Relaxed structures: Co6TiSi4

Hydrostatic pressure was applied to Co6TiSi4. The atoms and the lattice relaxed at each pressure.

Co6TiSi4 (P-6m2), relaxed in r2SCAN (VASP):
{"group": "P-6m2", "cell": {"a": 6.454, "c": 3.471}, "sites": [["Co", "3j", 0.5337, 0.0675, 0], ["Co", "3k", 0.2004, 0.4009, 0.5], ["Si", "1c", "1/3", "2/3", 0], ["Si", "3k", 0.3901, 0.195, 0.5], ["Ti", "1a", 0, 0, 0]]}

Co6TiSi4 (P-6m2), relaxed in PBEsol (GPAW):
{"group": "P-6m2", "cell": {"a": 6.468, "c": 3.469}, "sites": [["Co", "3j", 0.534, 0.068, 0], ["Co", "3k", 0.2003, 0.4007, 0.5], ["Si", "1c", "1/3", "2/3", 0], ["Si", "3k", 0.3884, 0.1942, 0.5], ["Ti", "1a", 0, 0, 0]]}

Co6TiSi4 (P-6m2), at 2 GPa, relaxed in r2SCAN (VASP):
{"group": "P-6m2", "cell": {"a": 6.436, "c": 3.461}, "sites": [["Co", "3j", 0.5337, 0.0675, 0], ["Co", "3k", 0.2004, 0.4008, 0.5], ["Si", "1c", "1/3", "2/3", 0], ["Si", "3k", 0.3901, 0.1951, 0.5], ["Ti", "1a", 0, 0, 0]]}

Co6TiSi4 (P-6m2), at 2 GPa, relaxed in PBEsol (GPAW):
{"group": "P-6m2", "cell": {"a": 6.449, "c": 3.459}, "sites": [["Co", "3j", 0.534, 0.0679, 0], ["Co", "3k", 0.2003, 0.4006, 0.5], ["Si", "1c", "1/3", "2/3", 0], ["Si", "3k", 0.3885, 0.1942, 0.5], ["Ti", "1a", 0, 0, 0]]}

Co6TiSi4 (P-6m2), at 4 GPa, relaxed in r2SCAN (VASP):
{"group": "P-6m2", "cell": {"a": 6.418, "c": 3.451}, "sites": [["Co", "3j", 0.5337, 0.0674, 0], ["Co", "3k", 0.2003, 0.4007, 0.5], ["Si", "1c", "1/3", "2/3", 0], ["Si", "3k", 0.3902, 0.1951, 0.5], ["Ti", "1a", 0, 0, 0]]}

Co6TiSi4 (P-6m2), at 4 GPa, relaxed in PBEsol (GPAW):
{"group": "P-6m2", "cell": {"a": 6.432, "c": 3.449}, "sites": [["Co", "3j", 0.5339, 0.0679, 0], ["Co", "3k", 0.2002, 0.4004, 0.5], ["Si", "1c", "1/3", "2/3", 0], ["Si", "3k", 0.3885, 0.1942, 0.5], ["Ti", "1a", 0, 0, 0]]}

Co6TiSi4 (P-6m2), at 8 GPa, relaxed in r2SCAN (VASP):
{"group": "P-6m2", "cell": {"a": 6.385, "c": 3.433}, "sites": [["Co", "3j", 0.5337, 0.0674, 0], ["Co", "3k", 0.2002, 0.4004, 0.5], ["Si", "1c", "1/3", "2/3", 0], ["Si", "3k", 0.3902, 0.1951, 0.5], ["Ti", "1a", 0, 0, 0]]}

Co6TiSi4 (P-6m2), at 8 GPa, relaxed in PBEsol (GPAW):
{"group": "P-6m2", "cell": {"a": 6.399, "c": 3.43}, "sites": [["Co", "3j", 0.5339, 0.0678, 0], ["Co", "3k", 0.2001, 0.4002, 0.5], ["Si", "1c", "1/3", "2/3", 0], ["Si", "3k", 0.3886, 0.1943, 0.5], ["Ti", "1a", 0, 0, 0]]}
